Relaxed structures: AlAgF6

In AlAgF6, every Ag atom was replaced by Li, Cu or Au. Each began in the structure of AlAgF6, and the atoms and the lattice relaxed within its symmetry.

AlAgF6 (R-3), relaxed in PBEsol (Quantum ESPRESSO):
{"group": "R-3", "cell": {"a": 4.985, "c": 13.519}, "sites": [["Ag", "3a", 0, 0, 0], ["Al", "3b", 0, 0, 0.5], ["F", "18f", 0.0152, 0.708, 0.5765]]}

AlLiF6 (Fm-3m), relaxed in PBEsol (Quantum ESPRESSO):
{"group": "Fm-3m", "cell": {"a": 7.499}, "sites": [["Al", "4b", 0, 0, 0.5], ["F", "24e", 0, 0, 0.2612], ["Li", "4a", 0, 0, 0]]}

AlCuF6 (R-3), spin-polarized, relaxed in PBEsol (Quantum ESPRESSO):
{"group": "R-3", "cell": {"a": 4.84, "c": 12.827}, "sites": [["Al", "3b", 0, 0, 0.5], ["Cu", "3a", 0, 0, 0], ["F", "18f", 0.0082, 0.3796, 0.2477]]}

AlAuF6 (R-3), relaxed in r2SCAN (VASP) (doubtful):
{"group": "R-3", "cell": {"a": 4.93, "c": 13.683}, "sites": [["Al", "3b", 0, 0, 0.5], ["Au", "3a", 0, 0, 0], ["F", "18f", 0.0025, 0.302, 0.5757]]}

AlAuF6 (R-3), relaxed in PBEsol (Quantum ESPRESSO):
{"group": "R-3", "cell": {"a": 5.019, "c": 13.672}, "sites": [["Al", "3b", 0, 0, 0.5], ["Au", "3a", 0, 0, 0], ["F", "18f", 0.0151, 0.3053, 0.5759]]}

AlLiF6 (R-3), held on the lattice of AlAgF6, relaxed in r2SCAN (VASP):
{"group": "R-3", "cell": {"a": 4.899, "c": 13.534}, "sites": [["Al", "3b", 0, 0, 0.5], ["F", "18f", 0.0028, 0.5025, 0.2455], ["Li", "3a", 0, 0, 0]]}

AlLiF6 (R-3), held on the lattice of AlAgF6, relaxed in PBEsol (Quantum ESPRESSO):
{"group": "R-3", "cell": {"a": 4.987, "c": 13.518}, "sites": [["Al", "3b", 0, 0, 0.5], ["F", "18f", 0.0044, 0.5024, 0.2454], ["Li", "3a", 0, 0, 0]]}
